Relaxed structures: F-43m CdS(110) on Fd-3m Ge(110)

1 cell of CdS(110) on 1 of Ge(110), with [1-10] along [1-10]; the film is strained by −3.5% and −3.5% in the plane and +3.9% along its normal. The learned potential PET-MAD placed the film on the substrate, for up to three pairs of terminations. DFT then relaxed up to 6 Å on each side of the interface, with the rest of the substrate held and the rest of the film rigid, and the same atoms of each slab alone.

The interface (11 Cd, 22 Ge, 2 H and 11 S atoms), relaxed in r2SCAN+rVV10:
46
Lattice="4.0008 0 0 0 5.658 0 0 0 60.48" pbc="T T F"
H 2.002 5.136 7.747
H 0.011 1.942 7.751
Ge 0.004 2.852 8.993
Ge 2.004 4.229 8.993
Ge 2.004 0.001 10.964
Ge 0.004 1.418 10.964
Ge 0.002 2.829 12.967
Ge 2.003 4.246 12.966
Ge 2 0 14.967
Ge 0 1.415 14.967
Ge 0 2.829 16.968
Ge 2 4.244 16.968
Ge 2 0 18.968
Ge 0 1.415 18.968
Ge 0 2.829 20.968
Ge 2 4.244 20.968
Ge 2 0 22.969
Ge 0 1.415 22.969
Ge 0 2.831 24.956
Ge 2 4.245 24.988
Ge 0 1.427 26.947
Ge 2 0.019 26.999
Ge 2.001 4.115 28.912
Ge 0 2.73 28.997
Cd 0.001 1.112 30.965
S 2.001 5.156 31.014
S 0 2.233 33.239
Cd 2.001 3.738 33.156
S 2.001 5.054 35.321
Cd 0.001 0.909 35.367
S 0.001 2.249 37.49
Cd 2.002 3.766 37.491
Cd 0.002 0.937 39.644
S 2.002 5.078 39.643
S 0.001 2.249 41.796
Cd 2.002 3.766 41.797
S 2.002 5.078 43.95
Cd 0.002 0.937 43.951
S 0.001 2.249 46.103
Cd 2.002 3.766 46.104
Cd 0.002 0.892 48.2
S 2.002 5.032 48.286
S 0.002 2.254 50.323
Cd 2.002 3.769 50.522
Cd 0.002 0.506 52.052
S 2.003 4.94 52.734

The strained slab of F-43m CdS(110) alone (11 Cd and 11 S atoms), relaxed in r2SCAN+rVV10:
22
Lattice="4.0008 0 0 0 5.658 0 0 0 35.84" pbc="T T F"
S 2.008 4.947 6.984
Cd 0.007 0.515 7.664
Cd 2.008 3.778 9.195
S 0.006 2.263 9.395
S 2.003 5.043 11.426
Cd 0.002 0.903 11.513
S 0.002 2.26 13.612
Cd 2.003 3.778 13.613
Cd 0.003 0.949 15.767
S 2.003 5.09 15.765
S 0.002 2.26 17.919
Cd 2.003 3.778 17.92
Cd 0.003 0.949 20.073
S 2.003 5.09 20.072
S 0.002 2.26 22.225
Cd 2.003 3.778 22.227
Cd 0.003 0.904 24.323
S 2.003 5.044 24.409
S 0.003 2.266 26.445
Cd 2.003 3.78 26.644
Cd 0.003 0.518 28.174
S 2.004 4.951 28.856
